Relaxed surfaces of MgHgS2 (I-42d)

Miller indices refer to the conventional cell with roughly a = 5.8 Å, c = 11.5 Å. A slab's termination, or an adsorbate's site, needn't be the most stable one. Unless it was free, the lattice is the bulk crystal's, which may come from another functional.

A (110) slab (6 Hg, 6 Mg and 12 S atoms), relaxed in r2SCAN+rVV10:
24
Lattice="7.0808 0 0 -2.4154 6.6561 0 0 0 24.6298" pbc="T T F"
S 0.053 2.521 6.974
S 2.214 5.773 7.165
Hg 6.759 0.191 7.72
Mg 2.131 3.459 7.675
Hg -1.089 3.317 9.057
S 3.58 2.405 9.248
Mg 1.166 6.624 9.176
S -1.136 5.847 9.403
S 2.421 5.833 11.158
S -0.015 2.409 11.289
Hg 2.39 3.262 11.408
Mg -2.351 6.622 11.382
Mg -1.143 3.294 13.247
Hg 1.182 6.59 13.222
S -1.223 5.737 13.341
S 3.628 2.505 13.472
S 0.072 2.519 15.226
S 2.372 5.733 15.381
Mg 2.373 3.295 15.454
Hg -2.297 6.645 15.573
Hg 5.551 3.52 16.91
Mg 3.338 0.131 16.954
S 3.422 2.445 17.464
S -1.154 5.849 17.656

A (102) slab (10 Hg, 10 Mg and 20 S atoms), relaxed in r2SCAN+rVV10:
40
Lattice="5.7475 0 0 0 16.3284 0 0 0 22.6341" pbc="T T F"
S 1.461 4.144 6.978
S 1.316 0.006 7.09
S 1.539 8.14 7.061
S 1.379 12.103 7.207
Mg 2.643 6.113 7.602
Hg 2.559 2.039 7.699
Mg 2.637 10.155 7.672
Hg 2.457 14.251 7.69
Mg 0.046 0.007 9.175
Hg 0.193 4.131 9.155
Hg 0.231 8.141 9.204
Mg 0.058 12.218 9.234
S 4.489 14.277 9.229
S 4.438 2.025 9.342
S 4.322 6.137 9.303
S 4.413 10.217 9.268
S 1.496 0.116 11.183
Mg 2.986 2.069 11.297
S 1.617 4.1 11.317
Mg 2.986 6.131 11.337
S 1.384 12.264 11.317
Hg 2.939 14.315 11.268
Hg 2.939 10.214 11.366
S 1.496 8.084 11.451
S 4.322 2.063 13.331
S 4.438 6.175 13.292
Hg 0.231 0.059 13.43
S 4.489 10.251 13.405
Mg 0.058 12.311 13.4
S 4.413 14.311 13.366
Hg 0.193 4.069 13.479
Mg 0.046 8.193 13.459
Hg 2.559 6.162 14.935
Hg 2.457 10.277 14.944
Mg 2.643 2.088 15.032
Mg 2.637 14.374 14.962
S 1.379 12.426 15.427
S 1.316 8.194 15.544
S 1.539 0.06 15.573
S 1.461 4.056 15.656

A (101) slab (12 Hg, 12 Mg and 24 S atoms), relaxed in r2SCAN+rVV10 with the first 22 atoms held:
48
Lattice="7.0808 0 0 -2.4154 10.5058 0 0 0 29.7692" pbc="T T F"
Hg 4.748 4.18 11.666
Hg 0 9.433 11.666
S 1.271 1.123 12.31
S 3.604 6.376 12.31
Hg 5.956 0.5 12.953
Hg 1.208 5.752 12.953
S 4.726 2.618 13.692
S -0.022 7.871 13.692
Mg 2.415 2.072 14.241
Mg 4.748 7.325 14.241
S 1.185 4.074 14.885
S 3.518 9.327 14.885
Mg 5.956 3.644 15.528
Mg 1.208 8.897 15.528
S 2.479 0.471 16.077
S 4.812 5.724 16.077
Hg 2.415 5.216 16.816
Hg -2.333 10.469 16.816
S 6.019 2.159 17.459
S 1.271 7.412 17.459
Hg 3.623 1.535 18.103
Hg -1.125 6.788 18.103
S 1.361 10.061 7.128
Hg 1.772 0.509 7.75
S -0.048 1.902 8.359
S 2.392 7.009 8.368
Mg 4.937 0.763 8.8
Hg 3.048 4.838 8.863
Mg 0.254 6.748 9.442
S -1.274 8.494 9.672
S 3.556 2.755 9.821
Mg 1.087 2.538 10.367
Mg 3.593 7.935 10.369
S 0.073 4.754 10.853
S 2.402 9.98 10.939
S 2.393 3.626 18.853
S 4.77 8.993 18.885
Mg 0.054 3.175 19.432
Mg 2.489 8.263 19.379
S 1.034 10.233 19.964
S -1.074 5.191 20.087
Mg 3.668 5.044 20.316
Hg 5.288 0.751 20.984
Mg -1.254 9.941 20.982
S 2.651 6.891 21.344
S 0.257 1.713 21.426
Hg 0.405 7.318 21.961
S -1.418 8.452 22.788
